Relaxed crystal structures

BaPtGaSn2 (I4mm), relaxed in r2SCAN:
{"group": "I4mm", "cell": {"a": 4.803, "c": 10.994}, "sites": [["Ba", "2a", 0, 0, 0], ["Pt", "2a", 0, 0, 0.3602], ["Ga", "2a", 0, 0, 0.5862], ["Sn", "4b", 0, 0.5, 0.2466]]}
